Relaxed structures from a DFT study of these cases:
- an inhibitor layer of acetic acid (bound by AcOH + OH* → C2H3O2* + H2O) on amorphous SiO2 with 4.1 OH per nm²
- a full inhibitor layer of acetic acid (bound by AcOH + OH* → C2H3O2* + H2O) on amorphous SiO2 with 4.1 OH per nm²

They can include metastable forms and reference structures, such as a clean host or a free molecule. Learned potentials proposed many of the starting structures, and made any amorphous part.

A slab (H12O60Si29), relaxed in r2SCAN+rVV10 with the first 34 atoms held:
101
Lattice="12.0481 0 0 -0.1842 12.0409 0 0 0 27.5" pbc="T T F"
H 6.495 8.504 6
H 1.397 2.37 6.221
H 5.891 4.253 6.189
H 11.44 11.547 6.235
O 0.269 11.591 6.618
O 0.771 2.226 6.933
O 8.161 3.645 7.092
H 10.633 4.226 7.212
Si 6.606 3.958 7.436
Si 6.571 8.685 7.449
Si 0.771 0.764 7.654
O 7.192 10.182 7.743
H 2.94 4.14 7.884
Si 9.444 3.98 8.027
O 5.941 2.668 8.148
O 7.549 7.546 8.092
O 5.076 8.57 8.086
O 2.237 0.405 8.21
O 6.488 5.182 8.481
O 9.145 0.083 8.704
O 11.695 0.874 8.784
O 9.067 5.368 8.81
O 3.884 10.753 8.875
O 9.703 2.679 8.951
Si 7.654 6.183 8.968
Si 7.948 10.878 9
Si 3.326 0.06 9.347
Si 10.2 1.178 9.301
Si 4.285 9.267 9.312
O 8.806 9.659 9.647
O 2.968 8.441 9.835
O 6.863 11.426 10.101
O 5.329 9.28 10.562
O 2.308 11.819 10.685
Si 3.017 4.295 9.328
O 3.019 5.892 9.45
O 4.471 1.164 9.66
Si 5.366 2.514 9.669
O 4.385 3.747 9.987
O 1.808 3.597 10.156
O 7.322 6.419 10.537
Si 2.855 7.017 10.564
O 6.528 2.624 10.809
O 10.351 1.095 10.902
Si 9.195 9.474 11.217
O 1.409 6.775 11.264
O 11.728 3.277 11.548
O 10.678 10 11.509
O 4.136 7.024 11.572
Si 1.296 3.307 11.667
O 9 7.961 11.716
Si 7.104 11.492 11.705
O 9.04 3.182 11.776
Si 10.449 2.364 11.913
Si 4.96 8.398 11.909
O 7.964 0.863 12.033
Si 7.606 2.435 12.01
Si 7.655 7.082 11.966
Si 2.011 0.278 12.142
O 8.177 10.363 12.106
O 1.946 1.912 12.216
O 0.335 11.778 12.375
O 6.406 7.996 12.49
O 1.688 4.567 12.649
Si 1.178 6.118 12.731
O 5.861 11.322 12.724
O 3.962 9.252 12.844
Si 11.426 10.573 12.821
O 7.942 6.05 13.171
O 11.71 6.141 13.327
O 2.764 11.617 13.268
O 10.722 1.834 13.405
O 0.22 9.307 13.37
O 7.127 2.757 13.521
O 1.964 7.169 13.703
O 10.375 11.225 13.897
Si 3.368 10.269 13.955
Si 1.171 8.443 14.366
Si 5.948 11.275 14.377
Si 10.299 0.707 14.476
H 8.005 10.399 14.461
Si 8.237 6.454 14.732
O 8.738 0.934 14.802
Si 11.196 6.588 14.822
O 9.706 7.174 14.764
O 6.22 0.726 14.949
Si 7.377 1.849 14.874
O 2.277 9.493 14.88
O 7.133 10.26 14.851
O 4.572 10.665 14.936
H 7.028 8.332 15.138
O 7.112 7.395 15.371
O 0.155 7.732 15.418
O 8.345 5.1 15.628
O 11.24 0.988 15.762
H 11.821 4.623 15.787
O 11.121 5.28 15.797
H 9.255 4.894 15.897
H 7.525 3.697 16.072
O 7.307 2.751 16.185
H 11.146 0.446 16.546
